Relaxed structures from a DFT study of interstitial H at the Σ3 (112)[1-10] symmetric tilt grain boundary in CsCl-type IrAl

They can include metastable forms and reference structures, such as a clean host or a free molecule. Learned potentials proposed many of the starting structures, and made any amorphous part.

A periodic cell (Al80HIr80), relaxed in r2SCAN with the first 24 atoms held:
161
Lattice="8.4672 5.1851 0 -8.4672 5.1851 0 0 0 24.7844" pbc="T T T"
Ir -2.117 1.778 0
Ir 2.117 1.778 0
Al -6.35 4.373 0
Al -2.117 4.373 0
Al 2.117 4.373 0
Al 6.35 4.373 0
Ir -2.117 6.963 0
Ir 2.117 6.963 0
Al 0 0.901 1.334
Al -4.234 6.087 1.334
Al 0 6.087 1.334
Al 4.234 6.087 1.334
Ir -4.233 3.48 1.367
Ir 0 3.48 1.367
Ir 4.233 3.48 1.367
Ir 0 8.665 1.367
Al 0 0.901 23.45
Ir -4.233 3.48 23.418
Ir 0 3.48 23.418
Ir 4.233 3.48 23.418
Al -4.234 6.087 23.45
Al 0 6.087 23.45
Al 4.234 6.087 23.45
Ir 0 8.665 23.418
Al -2.116 2.601 2.492
Al 2.117 2.602 2.492
Ir -6.35 5.202 2.521
Ir -2.117 5.202 2.521
Ir 2.117 5.202 2.521
Ir 6.35 5.202 2.521
Al -2.117 7.787 2.491
Al 2.117 7.787 2.491
Al -4.234 4.332 3.743
Al 0 4.332 3.742
Al 4.233 4.332 3.743
Al 0 9.517 3.74
Ir 0 1.735 3.774
Ir -4.233 6.921 3.775
Ir 0 6.921 3.772
Ir 4.233 6.921 3.775
Ir -2.117 3.461 4.973
Ir 2.117 3.461 4.973
Al -6.349 6.051 4.962
Al -2.116 6.05 4.962
Al 2.117 6.05 4.962
Al 6.35 6.051 4.962
Ir -2.117 8.646 4.972
Ir 2.117 8.646 4.972
Al -4.233 2.593 6.192
Al 0.001 2.594 6.192
Al 4.235 2.593 6.192
Ir -4.232 5.185 6.19
Ir 0.001 5.186 6.186
Ir 4.234 5.185 6.19
Al 0.001 7.775 6.187
Ir 0.001 10.368 6.186
Ir -2.117 1.725 7.408
Ir 2.12 1.724 7.408
Al -6.347 4.321 7.42
Al -2.116 4.321 7.421
Al 2.118 4.321 7.421
Al 6.349 4.321 7.42
Ir -2.116 6.909 7.408
Ir 2.118 6.909 7.408
Al 0.001 0.848 8.615
Ir -4.233 3.451 8.608
Ir 0.002 3.461 8.603
Ir 4.236 3.45 8.608
Al -4.23 6.037 8.642
Al 0.002 6.036 8.638
Al 4.234 6.037 8.642
Ir 0.001 8.63 8.6
Al -2.127 2.589 9.89
Al 2.128 2.589 9.891
Ir -6.347 5.166 9.863
Ir -2.112 5.169 9.863
Ir 2.116 5.169 9.863
Ir 6.35 5.165 9.862
Al -2.111 7.769 9.893
Al 2.113 7.769 9.892
Ir 0 1.708 10.944
Ir -4.22 6.895 11.015
Ir 0.001 6.873 11.02
Ir 4.221 6.896 11.015
Al 0 9.422 11.03
Al -4.233 4.286 11.055
Al 0.001 4.265 11.06
Al 4.233 4.286 11.055
H -0.001 0.774 12.394
Ir -2.16 3.421 12.392
Ir 2.151 3.424 12.393
Al -6.263 6.008 12.394
Al -2.114 6.003 12.394
Al 2.118 6.004 12.394
Al 6.264 6.006 12.393
Ir -2.114 8.609 12.393
Ir 2.102 8.61 12.393
Al -4.232 4.286 13.732
Al 0.001 4.266 13.727
Al 4.233 4.285 13.732
Ir 0.002 1.708 13.843
Ir -4.218 6.895 13.772
Ir 0.002 6.873 13.766
Ir 4.223 6.896 13.772
Al 0 9.422 13.757
Al -2.126 2.589 14.896
Al 2.13 2.589 14.895
Ir -6.346 5.166 14.924
Ir -2.112 5.169 14.922
Ir 2.116 5.17 14.923
Ir 6.35 5.166 14.924
Al -2.11 7.769 14.894
Al 2.114 7.77 14.894
Al -4.23 6.038 16.144
Al 0.002 6.037 16.148
Al 4.234 6.038 16.145
Al 0.002 0.849 16.171
Ir -4.233 3.451 16.178
Ir 0.002 3.461 16.184
Ir 4.237 3.451 16.178
Ir 0.002 8.631 16.186
Ir -2.117 1.725 17.378
Ir 2.12 1.724 17.378
Al -6.347 4.321 17.366
Al -2.115 4.321 17.364
Al 2.118 4.322 17.365
Al 6.35 4.321 17.366
Ir -2.115 6.909 17.378
Ir 2.119 6.909 17.378
Al -4.233 2.593 18.594
Al 0.001 2.594 18.594
Al 4.235 2.593 18.594
Ir -8.466 5.183 18.6
Ir -4.231 5.185 18.595
Ir 0.001 5.186 18.599
Ir 4.234 5.185 18.595
Al 0.001 7.775 18.599
Ir -2.117 3.461 19.812
Ir 2.118 3.461 19.812
Al -6.349 6.05 19.823
Al -2.116 6.05 19.823
Al 2.118 6.05 19.823
Al 6.35 6.051 19.823
Ir -2.116 8.647 19.813
Ir 2.118 8.647 19.813
Ir 0 1.735 21.011
Al -4.233 4.332 21.042
Al 0 4.332 21.043
Al 4.233 4.332 21.042
Ir -4.233 6.921 21.01
Ir 0.001 6.921 21.013
Ir 4.234 6.921 21.01
Al 0 9.517 21.045
Al -2.116 2.601 22.293
Al 2.117 2.601 22.293
Ir -6.35 5.202 22.264
Ir -2.117 5.202 22.264
Ir 2.117 5.202 22.264
Ir 6.35 5.202 22.264
Al -2.117 7.787 22.294
Al 2.118 7.787 22.294

A periodic cell (Al80HIr80), relaxed in r2SCAN with the first 24 atoms held:
161
Lattice="8.4672 5.1851 0 -8.4672 5.1851 0 0 0 24.7844" pbc="T T T"
Ir -2.117 1.778 0
Ir 2.117 1.778 0
Al -6.35 4.373 0
Al -2.117 4.373 0
Al 2.117 4.373 0
Al 6.35 4.373 0
Ir -2.117 6.963 0
Ir 2.117 6.963 0
Al 0 0.901 1.334
Al -4.234 6.087 1.334
Al 0 6.087 1.334
Al 4.234 6.087 1.334
Ir -4.233 3.48 1.367
Ir 0 3.48 1.367
Ir 4.233 3.48 1.367
Ir 0 8.665 1.367
Al 0 0.901 23.45
Ir -4.233 3.48 23.418
Ir 0 3.48 23.418
Ir 4.233 3.48 23.418
Al -4.234 6.087 23.45
Al 0 6.087 23.45
Al 4.234 6.087 23.45
Ir 0 8.665 23.418
Al -2.116 2.602 2.491
Al 2.117 2.602 2.491
Ir -6.351 5.202 2.521
Ir -2.117 5.202 2.521
Ir 2.116 5.202 2.521
Ir 6.35 5.202 2.521
Al -2.117 7.787 2.491
Al 2.117 7.787 2.491
Al -4.234 4.333 3.743
Al 0 4.333 3.742
Al 4.233 4.332 3.74
Al 0 9.517 3.743
Ir 0 1.736 3.774
Ir -4.234 6.92 3.774
Ir 0 6.921 3.774
Ir 4.234 6.921 3.774
Ir -2.117 3.462 4.972
Ir 2.117 3.462 4.972
Al -6.35 6.051 4.963
Al -2.117 6.05 4.962
Al 2.117 6.051 4.961
Al 6.352 6.051 4.96
Ir -2.117 8.646 4.972
Ir 2.117 8.647 4.972
Ir 0.001 0.001 6.189
Al -4.233 2.594 6.19
Al 0.001 2.594 6.19
Al 4.233 2.592 6.191
Ir -4.233 5.185 6.19
Ir 0.001 5.186 6.191
Ir 4.236 5.183 6.185
Al 0 7.778 6.191
Ir -2.114 1.725 7.405
Ir 2.116 1.726 7.409
Al -6.351 4.322 7.421
Al -2.116 4.322 7.421
Al 2.118 4.321 7.42
Al 6.353 4.318 7.418
Ir -2.117 6.909 7.408
Ir 2.12 6.909 7.405
Al 0.002 0.853 8.641
Ir 4.233 3.449 8.607
Ir -4.234 3.455 8.604
Ir 0.003 3.453 8.607
Al -4.237 6.041 8.641
Al 0.002 6.041 8.64
Al 4.235 6.031 8.615
Ir 0.005 8.632 8.603
Ir 6.359 5.16 9.85
Al -2.103 2.589 9.884
Al 2.114 2.586 9.896
Ir -6.35 5.171 9.864
Ir -2.115 5.175 9.862
Ir 2.12 5.171 9.865
Al -2.12 7.771 9.893
Al 2.112 7.776 9.889
Ir -0.006 1.713 11.021
Al -4.247 4.299 11.039
Ir -4.238 6.894 11.02
Ir -0.002 6.896 11.014
Ir 4.269 6.883 10.962
Al -0.049 9.486 11.046
Al -0.021 4.285 11.052
Al 4.225 4.289 11.056
Ir -2.184 3.428 12.393
Ir 2.076 3.412 12.393
Al -6.353 6.017 12.394
Al -2.116 6.006 12.393
Al 2.031 5.952 12.393
Al 6.336 6.001 12.394
H 3.369 7.471 12.396
Ir -2.179 8.595 12.393
Ir 1.911 8.661 12.391
Al -4.246 4.297 13.747
Al -0.021 4.285 13.734
Al 4.226 4.287 13.731
Al -0.048 9.485 13.741
Ir -0.004 1.712 13.765
Ir -4.237 6.893 13.765
Ir 0 6.895 13.772
Ir 4.271 6.88 13.824
Al -2.101 2.589 14.903
Al 2.115 2.586 14.89
Ir -6.35 5.17 14.922
Ir -2.115 5.175 14.924
Ir 2.121 5.17 14.921
Ir 6.36 5.159 14.937
Al -2.119 7.771 14.893
Al 2.114 7.775 14.897
Al 0.002 0.853 16.145
Al -4.236 6.041 16.145
Al 0.003 6.041 16.146
Ir 4.233 3.448 16.178
Ir -4.233 3.455 16.182
Ir 0.004 3.453 16.178
Al 4.236 6.031 16.172
Ir 0.006 8.632 16.183
Ir -2.113 1.725 17.381
Ir 2.116 1.725 17.376
Al -6.35 4.322 17.364
Al -2.116 4.322 17.365
Al 2.118 4.321 17.366
Al 6.354 4.317 17.368
Ir -2.117 6.909 17.378
Ir 2.12 6.909 17.38
Ir 0.002 0 18.596
Al -4.232 2.594 18.596
Al 0.002 2.594 18.595
Ir -4.233 5.185 18.595
Ir 0.001 5.185 18.595
Ir 4.236 5.183 18.6
Al -4.233 7.776 18.594
Al 0.001 7.777 18.595
Ir -2.116 3.462 19.813
Ir 2.118 3.461 19.813
Al -6.349 6.051 19.822
Al -2.116 6.05 19.823
Al 2.117 6.05 19.824
Al 6.353 6.05 19.825
Ir -2.116 8.646 19.813
Ir 2.118 8.647 19.813
Ir 0.001 1.736 21.011
Al -4.234 4.332 21.042
Al 0 4.332 21.042
Al 4.234 4.331 21.045
Ir -4.233 6.92 21.011
Ir 0.001 6.92 21.011
Ir 4.235 6.921 21.011
Al 0 9.517 21.042
Al -2.116 2.602 22.293
Al 2.117 2.602 22.293
Ir -6.35 5.202 22.264
Ir -2.116 5.202 22.264
Ir 2.117 5.202 22.264
Ir 6.351 5.202 22.264
Al -2.117 7.786 22.294
Al 2.117 7.787 22.293

A periodic cell (Al80HIr80), relaxed in r2SCAN with the first 24 atoms held:
161
Lattice="8.4672 5.1851 0 -8.4672 5.1851 0 0 0 24.7844" pbc="T T T"
Ir -2.117 1.778 0
Ir 2.117 1.778 0
Al -6.35 4.373 0
Al -2.117 4.373 0
Al 2.117 4.373 0
Al 6.35 4.373 0
Ir -2.117 6.963 0
Ir 2.117 6.963 0
Al 0 0.901 1.334
Al -4.234 6.087 1.334
Al 0 6.087 1.334
Al 4.234 6.087 1.334
Ir -4.233 3.48 1.367
Ir 0 3.48 1.367
Ir 4.233 3.48 1.367
Ir 0 8.665 1.367
Al 0 0.901 23.45
Ir -4.233 3.48 23.418
Ir 0 3.48 23.418
Ir 4.233 3.48 23.418
Al -4.234 6.087 23.45
Al 0 6.087 23.45
Al 4.234 6.087 23.45
Ir 0 8.665 23.418
Al -2.119 2.601 2.491
Al 2.114 2.601 2.493
Ir -6.354 5.201 2.521
Ir -2.12 5.2 2.522
Ir 2.114 5.201 2.522
Ir 6.346 5.2 2.521
Al -2.12 7.785 2.492
Al 2.114 7.785 2.492
Al -4.24 4.331 3.743
Al -0.006 4.33 3.744
Al 4.227 4.33 3.744
Al -0.007 9.514 3.74
Ir -0.007 1.733 3.774
Ir -4.24 6.919 3.775
Ir -0.006 6.918 3.776
Ir 4.227 6.919 3.775
Ir -2.126 3.459 4.973
Ir 2.108 3.458 4.974
Al -6.359 6.047 4.961
Al -2.125 6.047 4.964
Al 2.108 6.047 4.965
Al 6.34 6.046 4.959
Ir -2.126 8.642 4.973
Ir 2.107 8.643 4.973
Al -0.011 2.589 6.19
Al 4.222 2.588 6.193
Ir -4.245 5.182 6.192
Ir -0.009 5.181 6.194
Ir 4.221 5.182 6.191
Ir 8.454 5.177 6.184
Al -0.01 7.771 6.193
Al 4.221 7.776 6.191
Ir -2.135 1.72 7.402
Ir 2.101 1.717 7.404
Al -6.366 4.317 7.422
Al -2.13 4.318 7.422
Al 2.104 4.317 7.43
Al 6.333 4.31 7.421
Ir -2.127 6.903 7.41
Ir 2.109 6.906 7.414
Al -0.023 0.83 8.605
Ir -0.019 3.443 8.607
Ir 4.212 3.437 8.605
Ir -4.253 3.451 8.608
Al -4.251 6.038 8.647
Al -0.004 6.03 8.645
Al 4.218 6.029 8.646
Ir -0.011 8.621 8.608
Ir 6.314 5.137 9.847
Al -2.16 2.584 9.873
Al 2.115 2.581 9.882
Ir -6.374 5.171 9.867
Ir -2.137 5.175 9.863
Ir 2.105 5.157 9.884
Al -2.131 7.763 9.898
Al 2.108 7.768 9.902
Ir -0.098 1.661 10.941
Al -0.02 4.307 11.037
Ir -4.253 6.896 11.032
Ir -0.005 6.89 11.024
Ir 4.228 6.902 11.023
Al -4.231 4.293 11.058
Al 4.273 4.297 11.061
Al -0.005 9.461 11.057
H 0.997 2.661 11.61
Ir -2.051 3.421 12.39
Al -6.333 6.005 12.412
Al -2.117 6.001 12.402
Al 2.126 6.025 12.402
Al 6.374 5.995 12.396
Ir -2.052 8.584 12.401
Ir 2.154 8.607 12.397
Ir 2.371 3.494 12.489
Al -4.2 4.298 13.732
Al 0.051 4.29 13.738
Al 0.026 9.485 13.728
Ir 0.026 1.718 13.785
Al 4.323 4.319 13.76
Ir -4.201 6.902 13.784
Ir 0.022 6.896 13.766
Ir 4.26 6.91 13.763
Al -2.095 2.589 14.888
Al 2.14 2.596 14.901
Ir -6.328 5.176 14.926
Ir -2.091 5.17 14.922
Ir 2.144 5.189 14.938
Ir 6.37 5.169 14.928
Al -2.093 7.77 14.9
Al 2.136 7.778 14.892
Al 0.02 0.862 16.143
Al -4.211 6.043 16.148
Al 0.023 6.047 16.145
Al 4.254 6.048 16.146
Ir -4.215 3.456 16.176
Ir 0.022 3.459 16.179
Ir 4.252 3.453 16.19
Ir 0.018 8.642 16.177
Ir -2.1 1.729 17.375
Ir 2.132 1.727 17.379
Al -6.334 4.326 17.365
Al -2.099 4.324 17.362
Al 2.134 4.328 17.367
Al 6.366 4.324 17.366
Ir -2.098 6.912 17.379
Ir 2.134 6.918 17.381
Al -4.22 2.598 18.593
Al 0.013 2.597 18.593
Ir -8.456 5.189 18.594
Ir -4.22 5.189 18.595
Ir 0.013 5.189 18.595
Ir 4.247 5.19 18.597
Al -4.221 7.78 18.596
Al 0.014 7.782 18.593
Ir -2.107 3.465 19.811
Ir 2.126 3.465 19.813
Al -6.341 6.053 19.823
Al -2.107 6.053 19.823
Al 2.126 6.055 19.823
Al 6.36 6.054 19.822
Ir -2.107 8.649 19.812
Ir 2.126 8.651 19.813
Ir 0.006 1.738 21.01
Al -4.227 4.334 21.042
Al 0.006 4.334 21.042
Al 4.24 4.334 21.042
Ir -4.227 6.923 21.011
Ir 0.006 6.923 21.011
Ir 4.241 6.923 21.01
Al 0.006 9.519 21.042
Al -2.114 2.603 22.292
Al 2.119 2.603 22.293
Ir -6.347 5.203 22.264
Ir -2.114 5.203 22.264
Ir 2.12 5.203 22.263
Ir 6.354 5.203 22.263
Al -2.114 7.788 22.293
Al 2.12 7.788 22.293

A periodic cell (Al80HIr80), relaxed in r2SCAN with the first 24 atoms held:
161
Lattice="8.4672 5.1851 0 -8.4672 5.1851 0 0 0 24.7844" pbc="T T T"
Ir -2.117 1.778 0
Ir 2.117 1.778 0
Al -6.35 4.373 0
Al -2.117 4.373 0
Al 2.117 4.373 0
Al 6.35 4.373 0
Ir -2.117 6.963 0
Ir 2.117 6.963 0
Al 0 0.901 1.334
Al -4.234 6.087 1.334
Al 0 6.087 1.334
Al 4.234 6.087 1.334
Ir -4.233 3.48 1.367
Ir 0 3.48 1.367
Ir 4.233 3.48 1.367
Ir 0 8.665 1.367
Al 0 0.901 23.45
Ir -4.233 3.48 23.418
Ir 0 3.48 23.418
Ir 4.233 3.48 23.418
Al -4.234 6.087 23.45
Al 0 6.087 23.45
Al 4.234 6.087 23.45
Ir 0 8.665 23.418
Al -2.116 2.606 2.491
Al 2.117 2.605 2.488
Ir -6.35 5.21 2.514
Ir -2.118 5.206 2.52
Ir 2.117 5.207 2.519
Ir 6.351 5.206 2.521
Al -2.117 7.791 2.491
Al 2.117 7.793 2.489
Al -4.234 4.341 3.741
Al -0.002 4.339 3.74
Al 4.235 4.339 3.74
Al 0 9.526 3.741
Ir 0 1.743 3.774
Ir -4.233 6.928 3.774
Ir -0.002 6.928 3.773
Ir 4.236 6.928 3.773
Ir -2.117 3.47 4.973
Ir 2.117 3.471 4.966
Al -6.35 6.06 4.958
Al -2.118 6.06 4.962
Al 2.118 6.065 4.954
Al 6.353 6.06 4.962
Ir -2.116 8.655 4.973
Ir 2.117 8.668 4.955
Ir 0 0.013 6.192
Al -4.232 2.609 6.187
Al 0.002 2.605 6.191
Al 4.234 2.605 6.191
Ir -4.232 5.198 6.192
Ir -0.004 5.196 6.186
Ir 4.24 5.196 6.186
Al 0.001 7.794 6.187
Ir -2.109 1.738 7.413
Ir 2.119 1.735 7.405
Al -6.349 4.333 7.415
Al -2.116 4.332 7.423
Al 2.118 4.334 7.386
Al 6.353 4.332 7.423
Ir -2.121 6.923 7.413
Ir 2.119 6.946 7.368
Al 0.005 0.868 8.647
Ir -4.229 3.464 8.612
Ir 0.007 3.467 8.612
Ir 4.231 3.467 8.612
Al -4.235 6.053 8.647
Al -0.012 6.062 8.623
Al 4.25 6.061 8.623
Ir 0 8.649 8.612
Ir 2.119 5.224 9.758
Al -2.117 2.586 9.901
Al 2.118 2.58 9.882
Ir -6.348 5.174 9.865
Ir -2.128 5.177 9.87
Ir 6.366 5.176 9.87
Al -2.113 7.771 9.901
Al 2.118 7.789 9.884
Ir 0.016 1.729 11.028
Ir -4.247 6.914 11.028
Ir 0.017 6.872 11.017
Ir 4.22 6.873 11.016
Al -4.238 4.285 11.063
Al -0.039 4.288 11.055
Al 4.274 4.289 11.053
Al 0.006 9.47 11.063
H 2.12 4.414 11.257
Ir -2.133 3.405 12.394
Al -6.349 5.963 12.398
Al -2.12 5.995 12.403
Al 2.119 6.034 12.447
Al 6.357 5.995 12.402
Ir -2.11 8.59 12.394
Ir 2.111 8.593 12.397
Ir 2.114 3.312 12.565
Al -4.23 4.266 13.736
Al -0.01 4.258 13.743
Al 4.244 4.258 13.742
Al -0.003 9.451 13.736
Ir -0.01 1.672 13.781
Ir -4.221 6.858 13.781
Ir 0.002 6.872 13.769
Ir 4.237 6.872 13.769
Al -2.115 2.564 14.896
Ir -6.348 5.142 14.932
Ir -2.108 5.146 14.93
Ir 2.119 5.147 14.932
Ir 6.345 5.145 14.93
Al -2.115 7.749 14.896
Al 2.119 7.75 14.9
Al 2.118 2.541 14.963
Al 0.003 6.02 16.148
Al 4.235 6.02 16.148
Al -0.002 0.831 16.152
Ir -4.23 3.431 16.179
Ir 0 3.43 16.188
Ir 4.237 3.43 16.188
Al -4.227 6.017 16.152
Ir 0 8.616 16.179
Ir -2.116 1.708 17.381
Ir 2.119 1.703 17.392
Al -6.349 4.301 17.369
Al -2.116 4.305 17.369
Al 2.118 4.305 17.374
Al 6.352 4.305 17.369
Ir -2.113 6.893 17.381
Ir 2.119 6.892 17.378
Al -0.001 2.579 18.6
Ir -4.232 5.17 18.598
Ir 0.002 5.172 18.599
Ir 4.235 5.172 18.599
Al -4.23 7.764 18.599
Al 0.001 7.764 18.596
Al 4.235 7.764 18.596
Ir 0.001 10.355 18.598
Ir 2.117 3.45 19.816
Ir -2.116 3.451 19.814
Al -6.35 6.036 19.831
Al -2.116 6.04 19.825
Al 2.118 6.039 19.825
Al 6.351 6.04 19.825
Ir -2.116 8.636 19.815
Ir 2.117 8.634 19.813
Ir 0 1.727 21.013
Al -4.233 4.324 21.044
Al 0 4.325 21.044
Al 4.234 4.325 21.044
Ir -4.233 6.912 21.013
Ir 0 6.913 21.012
Ir 4.234 6.913 21.012
Al 0 9.509 21.044
Al -2.116 2.597 22.294
Al 2.117 2.597 22.295
Ir -6.35 5.196 22.265
Ir -2.117 5.197 22.265
Ir 2.117 5.198 22.264
Ir 6.351 5.197 22.265
Al -2.117 7.782 22.295
Al 2.117 7.782 22.294

A periodic cell (Al80HIr80), relaxed in r2SCAN with the first 24 atoms held:
161
Lattice="8.4672 5.1851 0 -8.4672 5.1851 0 0 0 24.7844" pbc="T T T"
Ir -2.117 1.778 0
Ir 2.117 1.778 0
Al -6.35 4.373 0
Al -2.117 4.373 0
Al 2.117 4.373 0
Al 6.35 4.373 0
Ir -2.117 6.963 0
Ir 2.117 6.963 0
Al 0 0.901 1.334
Al -4.234 6.087 1.334
Al 0 6.087 1.334
Al 4.234 6.087 1.334
Ir -4.233 3.48 1.367
Ir 0 3.48 1.367
Ir 4.233 3.48 1.367
Ir 0 8.665 1.367
Al 0 0.901 23.45
Ir -4.233 3.48 23.418
Ir 0 3.48 23.418
Ir 4.233 3.48 23.418
Al -4.234 6.087 23.45
Al 0 6.087 23.45
Al 4.234 6.087 23.45
Ir 0 8.665 23.418
Al -2.117 2.602 2.49
Al 2.117 2.602 2.49
Ir -6.351 5.202 2.52
Ir -2.117 5.202 2.521
Ir 2.117 5.202 2.521
Ir 6.35 5.202 2.521
Al -2.117 7.787 2.491
Al 2.117 7.787 2.491
Al -4.235 4.333 3.741
Al 0 4.333 3.742
Al 4.233 4.333 3.742
Al 0 9.517 3.742
Ir 0 1.735 3.773
Ir -4.234 6.921 3.774
Ir 0 6.921 3.775
Ir 4.234 6.921 3.774
Ir -2.118 3.461 4.97
Ir 2.117 3.461 4.972
Al -6.35 6.049 4.959
Al 6.351 6.049 4.961
Al -2.116 6.051 4.962
Al 2.118 6.05 4.961
Ir -2.117 8.646 4.973
Ir 2.117 8.647 4.971
Al -4.233 2.592 6.191
Al -0.001 2.591 6.182
Al 4.235 2.593 6.19
Ir -8.466 5.184 6.19
Ir -4.234 5.185 6.189
Ir 0.001 5.185 6.19
Ir 4.235 5.185 6.191
Al 0.001 7.777 6.192
Ir -2.114 1.723 7.408
Ir 2.117 1.723 7.405
Al -6.35 4.319 7.42
Al -2.12 4.319 7.412
Al 2.122 4.321 7.418
Al 6.353 4.318 7.42
Ir -2.116 6.91 7.409
Ir 2.119 6.91 7.407
Al 0.005 0.85 8.639
Ir 0.002 3.447 8.594
Ir 4.237 3.449 8.608
Ir -4.234 3.45 8.607
Al -4.243 6.042 8.636
Al 0.006 6.039 8.639
Al 4.237 6.037 8.639
Ir 0.004 8.633 8.61
Ir -2.139 5.175 9.846
Al -2.115 2.577 9.885
Al 2.121 2.575 9.881
Ir -6.349 5.164 9.864
Ir 2.128 5.154 9.864
Ir 6.362 5.165 9.862
Al -2.108 7.767 9.897
Al 2.121 7.763 9.894
Ir 0.011 1.705 11.016
Al -0.088 4.269 10.973
Al 4.266 4.289 11.049
Ir -4.229 6.891 11.022
Ir 0.011 6.872 11.02
Ir 4.248 6.894 11.012
Al -4.233 4.285 11.056
Al 0.006 9.459 11.057
Ir -2.115 3.414 12.393
Ir 2.204 3.387 12.395
H 1.044 4.482 12.388
Al -6.347 5.985 12.393
Al -2.111 6 12.394
Al 6.364 6.001 12.394
Al 2.196 6.072 12.395
Ir -2.101 8.594 12.393
Ir 2.121 8.613 12.393
Al -4.233 4.285 13.731
Al 4.267 4.289 13.738
Al 0.006 9.459 13.729
Ir 0.013 1.705 13.77
Al -0.086 4.27 13.813
Ir -4.228 6.891 13.764
Ir 0.012 6.872 13.765
Ir 4.25 6.894 13.774
Al -2.114 2.579 14.901
Al 2.123 2.575 14.907
Ir -6.349 5.165 14.923
Ir -2.138 5.176 14.94
Ir 2.128 5.155 14.923
Ir 6.362 5.166 14.924
Al -2.107 7.768 14.889
Al 2.121 7.763 14.892
Al 0.005 0.851 16.147
Al 0.006 6.041 16.147
Al 4.238 6.038 16.147
Ir 0.003 3.448 16.192
Ir 4.238 3.45 16.178
Ir -4.234 3.451 16.179
Al -4.242 6.043 16.151
Ir 0.005 8.633 16.176
Ir -2.114 1.723 17.378
Ir 2.117 1.723 17.381
Al -6.349 4.319 17.366
Al -2.119 4.32 17.373
Al 2.123 4.322 17.368
Al 6.354 4.319 17.366
Ir -2.116 6.91 17.377
Ir 2.119 6.91 17.378
Al -4.233 2.593 18.594
Al 0 2.591 18.603
Al 4.236 2.593 18.595
Ir -8.466 5.184 18.595
Ir -4.234 5.185 18.596
Ir 0.002 5.185 18.595
Ir 4.236 5.186 18.594
Al 0.001 7.777 18.594
Ir -2.117 3.461 19.815
Ir 2.118 3.461 19.813
Al -6.35 6.049 19.826
Al 6.351 6.049 19.824
Al -2.116 6.051 19.823
Al 2.118 6.05 19.823
Ir -2.116 8.646 19.812
Ir 2.117 8.647 19.814
Ir 0 1.735 21.012
Al -4.234 4.332 21.043
Al 0 4.332 21.043
Al 4.234 4.332 21.043
Ir -4.233 6.921 21.011
Ir 0 6.92 21.01
Ir 4.234 6.921 21.01
Al 0 9.516 21.043
Al -2.117 2.601 22.295
Al 2.117 2.602 22.294
Ir -6.35 5.202 22.265
Ir -2.117 5.202 22.264
Ir 2.117 5.202 22.264
Ir 6.351 5.202 22.264
Al -2.116 7.786 22.294
Al 2.117 7.786 22.294
